Relaxed structures from a DFT study of CHCH2CCCH adsorbed on Rh(211)

They can include metastable forms and reference structures, such as a clean host or a free molecule. Learned potentials proposed many of the starting structures, and made any amorphous part.

A slab (C5H4Rh72), relaxed in rev-vdW-DF2 with the first 36 atoms held:
81
Lattice="10.4379 0 0 -2.0876 10.227 0 0 0 25" pbc="T T F"
Rh 9.394 0.852 6
Rh 7.307 2.557 6
Rh 5.219 4.261 6
Rh 3.131 5.966 6
Rh 1.044 7.67 6
Rh -1.044 9.375 6
Rh 3.479 0 6.778
Rh 1.392 1.704 6.778
Rh -0.696 3.409 6.778
Rh 7.654 5.114 6.778
Rh 5.567 6.818 6.778
Rh 3.479 8.523 6.778
Rh 5.915 0.852 7.556
Rh 3.827 2.557 7.556
Rh 1.74 4.261 7.556
Rh -0.348 5.966 7.556
Rh 8.002 7.67 7.556
Rh 5.915 9.375 7.556
Rh 0 0 8.334
Rh 8.35 1.704 8.334
Rh 6.263 3.409 8.334
Rh 4.175 5.114 8.334
Rh 2.088 6.818 8.334
Rh 0 8.523 8.334
Rh 2.436 0.852 9.112
Rh 0.348 2.557 9.112
Rh 8.698 4.261 9.112
Rh 6.611 5.966 9.112
Rh 4.523 7.67 9.112
Rh 2.436 9.375 9.112
Rh 6.959 0 9.89
Rh 4.871 1.704 9.89
Rh 2.783 3.409 9.89
Rh 0.696 5.114 9.89
Rh -1.392 6.818 9.89
Rh 6.959 8.523 9.89
Rh 9.384 0.837 10.644
Rh 7.293 2.549 10.633
Rh 5.202 4.252 10.632
Rh 3.118 5.958 10.646
Rh 1.04 7.666 10.647
Rh -1.042 9.368 10.646
Rh 1.375 1.68 11.406
Rh 9.721 3.393 11.415
Rh 7.637 5.095 11.413
Rh 5.556 6.789 11.423
Rh 3.466 8.499 11.41
Rh 1.383 10.205 11.401
Rh 5.919 0.853 12.182
Rh 3.825 2.551 12.176
Rh 1.737 4.267 12.179
Rh -0.358 5.957 12.177
Rh 8.004 7.66 12.175
Rh 5.913 9.372 12.193
Rh 8.389 1.673 12.952
Rh 6.208 3.424 13.019
Rh 4.125 5.119 12.978
Rh 2.081 6.821 13.046
Rh 8.353 10.203 13.034
Rh 0 8.515 13.052
Rh 2.416 0.808 13.688
Rh 0.36 2.53 13.71
Rh 4.516 7.671 13.705
Rh 2.438 9.366 13.703
Rh 8.714 4.164 13.807
Rh 6.603 5.964 13.839
Rh 2.794 3.338 14.45
Rh 0.663 5.061 14.416
Rh 9.045 6.783 14.419
Rh 6.926 8.483 14.426
Rh 6.985 0.097 14.469
Rh 4.884 1.706 14.583
C 7.165 3.238 14.851
C 6.319 4.378 15.025
C 6.851 1.913 15.384
C 4.241 3.211 15.826
C 5.237 4.334 16.085
H 4.706 5.298 16.158
H 6.982 1.778 16.477
H 3.773 2.825 16.754
H 5.737 4.166 17.062

A slab (C5H4Rh72), relaxed in rev-vdW-DF2 with the first 36 atoms held:
81
Lattice="10.4379 0 0 -2.0876 10.227 0 0 0 25" pbc="T T F"
Rh 9.394 0.852 6
Rh 7.307 2.557 6
Rh 5.219 4.261 6
Rh 3.131 5.966 6
Rh 1.044 7.67 6
Rh -1.044 9.375 6
Rh 3.479 0 6.778
Rh 1.392 1.704 6.778
Rh -0.696 3.409 6.778
Rh 7.654 5.114 6.778
Rh 5.567 6.818 6.778
Rh 3.479 8.523 6.778
Rh 5.915 0.852 7.556
Rh 3.827 2.557 7.556
Rh 1.74 4.261 7.556
Rh -0.348 5.966 7.556
Rh 8.002 7.67 7.556
Rh 5.915 9.375 7.556
Rh 0 0 8.334
Rh 8.35 1.704 8.334
Rh 6.263 3.409 8.334
Rh 4.175 5.114 8.334
Rh 2.088 6.818 8.334
Rh 0 8.523 8.334
Rh 2.436 0.852 9.112
Rh 0.348 2.557 9.112
Rh 8.698 4.261 9.112
Rh 6.611 5.966 9.112
Rh 4.523 7.67 9.112
Rh 2.436 9.375 9.112
Rh 6.959 0 9.89
Rh 4.871 1.704 9.89
Rh 2.783 3.409 9.89
Rh 0.696 5.114 9.89
Rh -1.392 6.818 9.89
Rh 6.959 8.523 9.89
Rh 9.38 0.842 10.646
Rh 5.212 4.263 10.644
Rh 3.13 5.968 10.639
Rh 1.036 7.658 10.645
Rh -1.052 9.365 10.642
Rh 7.285 2.544 10.65
Rh 1.381 1.688 11.404
Rh 9.721 3.38 11.41
Rh 7.634 5.087 11.402
Rh 5.547 6.805 11.398
Rh 3.454 8.504 11.413
Rh 1.367 10.215 11.433
Rh 5.917 0.841 12.196
Rh 3.818 2.551 12.177
Rh 1.75 4.263 12.165
Rh -0.34 5.959 12.171
Rh 8.009 7.662 12.165
Rh 5.919 9.371 12.181
Rh 6.244 3.417 13.041
Rh 4.167 5.104 13.042
Rh 2.088 6.814 13.031
Rh 0.014 8.477 12.985
Rh -2.073 10.174 13.042
Rh 8.31 1.752 13.074
Rh 8.678 4.299 13.716
Rh 6.565 5.94 13.682
Rh 4.489 7.661 13.718
Rh 2.431 9.366 13.72
Rh 0.316 2.608 13.757
Rh 2.391 0.824 13.878
Rh 4.816 1.656 14.421
Rh 2.766 3.394 14.419
Rh 0.669 5.097 14.413
Rh 9.01 6.822 14.463
Rh 6.919 8.392 14.484
Rh 4.944 10.208 14.46
C 10.071 1.01 14.827
C 0.799 0.245 15.037
C 8.661 1.157 15.059
C 8.422 8.186 15.833
H 8.348 1.806 15.896
C -1.189 9.427 16.132
H -0.136 9.138 16.294
H 8.114 7.636 16.744
H -1.542 9.891 17.075

A slab (C5H4Rh72), relaxed in rev-vdW-DF2 with the first 36 atoms held:
81
Lattice="10.4379 0 0 -2.0876 10.227 0 0 0 25" pbc="T T F"
Rh 9.394 0.852 6
Rh 7.307 2.557 6
Rh 5.219 4.261 6
Rh 3.131 5.966 6
Rh 1.044 7.67 6
Rh -1.044 9.375 6
Rh 3.479 0 6.778
Rh 1.392 1.704 6.778
Rh -0.696 3.409 6.778
Rh 7.654 5.114 6.778
Rh 5.567 6.818 6.778
Rh 3.479 8.523 6.778
Rh 5.915 0.852 7.556
Rh 3.827 2.557 7.556
Rh 1.74 4.261 7.556
Rh -0.348 5.966 7.556
Rh 8.002 7.67 7.556
Rh 5.915 9.375 7.556
Rh 0 0 8.334
Rh 8.35 1.704 8.334
Rh 6.263 3.409 8.334
Rh 4.175 5.114 8.334
Rh 2.088 6.818 8.334
Rh 0 8.523 8.334
Rh 2.436 0.852 9.112
Rh 0.348 2.557 9.112
Rh 8.698 4.261 9.112
Rh 6.611 5.966 9.112
Rh 4.523 7.67 9.112
Rh 2.436 9.375 9.112
Rh 6.959 0 9.89
Rh 4.871 1.704 9.89
Rh 2.783 3.409 9.89
Rh 0.696 5.114 9.89
Rh -1.392 6.818 9.89
Rh 6.959 8.523 9.89
Rh 1.046 7.667 10.645
Rh 9.378 0.842 10.679
Rh 7.298 2.543 10.676
Rh 5.212 4.243 10.665
Rh 3.123 5.951 10.659
Rh -1.055 9.36 10.652
Rh 1.38 1.675 11.384
Rh 9.733 3.386 11.403
Rh 7.623 5.084 11.386
Rh 5.547 6.792 11.394
Rh 3.473 8.505 11.393
Rh 1.372 10.205 11.395
Rh 5.908 0.843 12.178
Rh 3.829 2.558 12.18
Rh 1.739 4.262 12.172
Rh -0.322 5.963 12.166
Rh 8.001 7.664 12.172
Rh 5.908 9.386 12.189
Rh 10.427 0.003 13.028
Rh 4.18 5.092 13.03
Rh 2.092 6.802 13.038
Rh 0 8.502 13.029
Rh 8.379 1.708 13.205
Rh 6.257 3.374 13.212
Rh 2.399 0.791 13.687
Rh 8.686 4.388 13.7
Rh 6.581 5.988 13.702
Rh 4.506 7.624 13.699
Rh 2.387 9.309 13.675
Rh 0.438 2.528 13.779
Rh 2.824 3.342 14.417
Rh 9.022 6.837 14.42
Rh 6.914 8.486 14.412
Rh 4.761 1.586 14.469
Rh 0.654 5.054 14.489
Rh 4.785 10.104 14.489
C 7.244 2.453 14.86
C 8.5 3.017 15.066
C 6.422 1.55 15.587
C 0.418 3.368 15.639
C 9.492 2.959 16.19
H 1.241 3.213 16.368
H 9.535 1.944 16.636
H 6.407 1.523 16.687
H 9.159 3.65 16.994

A slab (C5H4Rh72), relaxed in rev-vdW-DF2 with the first 36 atoms held:
81
Lattice="10.4379 0 0 -2.0876 10.227 0 0 0 25" pbc="T T F"
Rh 9.394 0.852 6
Rh 7.307 2.557 6
Rh 5.219 4.261 6
Rh 3.131 5.966 6
Rh 1.044 7.67 6
Rh -1.044 9.375 6
Rh 3.479 0 6.778
Rh 1.392 1.704 6.778
Rh -0.696 3.409 6.778
Rh 7.654 5.114 6.778
Rh 5.567 6.818 6.778
Rh 3.479 8.523 6.778
Rh 5.915 0.852 7.556
Rh 3.827 2.557 7.556
Rh 1.74 4.261 7.556
Rh -0.348 5.966 7.556
Rh 8.002 7.67 7.556
Rh 5.915 9.375 7.556
Rh 0 0 8.334
Rh 8.35 1.704 8.334
Rh 6.263 3.409 8.334
Rh 4.175 5.114 8.334
Rh 2.088 6.818 8.334
Rh 0 8.523 8.334
Rh 2.436 0.852 9.112
Rh 0.348 2.557 9.112
Rh 8.698 4.261 9.112
Rh 6.611 5.966 9.112
Rh 4.523 7.67 9.112
Rh 2.436 9.375 9.112
Rh 6.959 0 9.89
Rh 4.871 1.704 9.89
Rh 2.783 3.409 9.89
Rh 0.696 5.114 9.89
Rh -1.392 6.818 9.89
Rh 6.959 8.523 9.89
Rh 1.045 7.672 10.649
Rh 9.378 0.837 10.668
Rh 7.296 2.543 10.684
Rh 5.207 4.242 10.668
Rh 3.12 5.949 10.657
Rh -1.058 9.36 10.657
Rh 1.372 1.68 11.396
Rh 9.733 3.379 11.373
Rh 7.626 5.099 11.373
Rh 5.546 6.794 11.396
Rh 3.465 8.497 11.405
Rh 1.369 10.208 11.405
Rh 5.906 0.841 12.179
Rh 3.828 2.553 12.192
Rh 1.73 4.257 12.178
Rh -0.326 5.992 12.167
Rh 8.001 7.66 12.179
Rh 5.911 9.375 12.192
Rh 4.172 5.093 13.033
Rh 2.081 6.809 13.037
Rh -0.008 8.514 13.037
Rh 8.331 10.22 13.033
Rh 8.339 1.701 13.175
Rh 6.262 3.397 13.175
Rh 8.744 4.318 13.599
Rh 2.395 0.828 13.703
Rh 0.382 2.529 13.699
Rh 6.577 5.993 13.7
Rh 4.507 7.626 13.703
Rh 2.398 9.329 13.692
Rh 2.748 3.372 14.419
Rh 6.929 8.48 14.419
Rh 4.799 1.618 14.482
Rh 0.656 5.079 14.524
Rh 9.02 6.771 14.525
Rh 4.801 10.139 14.482
C 7.342 2.596 14.892
C 8.189 3.631 15.27
C 6.536 1.615 15.546
C -0.745 5.478 15.955
C 8.771 4.346 16.442
H 6.495 1.565 16.648
H -0.277 6.052 16.78
H 9.333 3.631 17.08
H 7.958 4.748 17.081

A slab (C5H4Rh72), relaxed in rev-vdW-DF2 with the first 36 atoms held:
81
Lattice="10.4379 0 0 -2.0876 10.227 0 0 0 25" pbc="T T F"
Rh 9.394 0.852 6
Rh 7.307 2.557 6
Rh 5.219 4.261 6
Rh 3.131 5.966 6
Rh 1.044 7.67 6
Rh -1.044 9.375 6
Rh 3.479 0 6.778
Rh 1.392 1.704 6.778
Rh -0.696 3.409 6.778
Rh 7.654 5.114 6.778
Rh 5.567 6.818 6.778
Rh 3.479 8.523 6.778
Rh 5.915 0.852 7.556
Rh 3.827 2.557 7.556
Rh 1.74 4.261 7.556
Rh -0.348 5.966 7.556
Rh 8.002 7.67 7.556
Rh 5.915 9.375 7.556
Rh 0 0 8.334
Rh 8.35 1.704 8.334
Rh 6.263 3.409 8.334
Rh 4.175 5.114 8.334
Rh 2.088 6.818 8.334
Rh 0 8.523 8.334
Rh 2.436 0.852 9.112
Rh 0.348 2.557 9.112
Rh 8.698 4.261 9.112
Rh 6.611 5.966 9.112
Rh 4.523 7.67 9.112
Rh 2.436 9.375 9.112
Rh 6.959 0 9.89
Rh 4.871 1.704 9.89
Rh 2.783 3.409 9.89
Rh 0.696 5.114 9.89
Rh -1.392 6.818 9.89
Rh 6.959 8.523 9.89
Rh 9.397 0.835 10.639
Rh 7.301 2.542 10.642
Rh 5.208 4.242 10.661
Rh 3.124 5.961 10.652
Rh 1.037 7.662 10.655
Rh -1.052 9.36 10.651
Rh 1.372 1.684 11.414
Rh 9.735 3.385 11.408
Rh 7.635 5.087 11.4
Rh 5.551 6.798 11.401
Rh 3.466 8.507 11.396
Rh 1.367 10.213 11.403
Rh 5.902 0.855 12.178
Rh 3.811 2.566 12.228
Rh 1.736 4.269 12.17
Rh -0.359 5.941 12.174
Rh 8.004 7.668 12.173
Rh 5.914 9.374 12.178
Rh 8.331 1.686 13.007
Rh 6.236 3.437 13.001
Rh 4.158 5.109 13.037
Rh 2.1 6.829 13.031
Rh 0.008 8.52 13.045
Rh 8.348 10.217 13.026
Rh 2.425 0.813 13.696
Rh 6.608 5.972 13.698
Rh 4.518 7.645 13.705
Rh 2.437 9.365 13.693
Rh 8.684 4.291 13.808
Rh 0.32 2.521 13.854
Rh 9.022 6.824 14.42
Rh 6.927 8.48 14.417
Rh 4.955 1.713 14.499
Rh 2.792 3.331 14.477
Rh 0.698 5.18 14.476
Rh 4.851 10.174 14.477
C 7.94 2.3 14.891
C 9.176 2.875 15.201
C 6.761 1.764 15.479
C 0.933 3.554 15.625
H 1.883 3.435 16.264
C -0.345 3.118 16.373
H 6.652 1.793 16.579
H -0.179 2.185 16.945
H -0.715 3.889 17.077
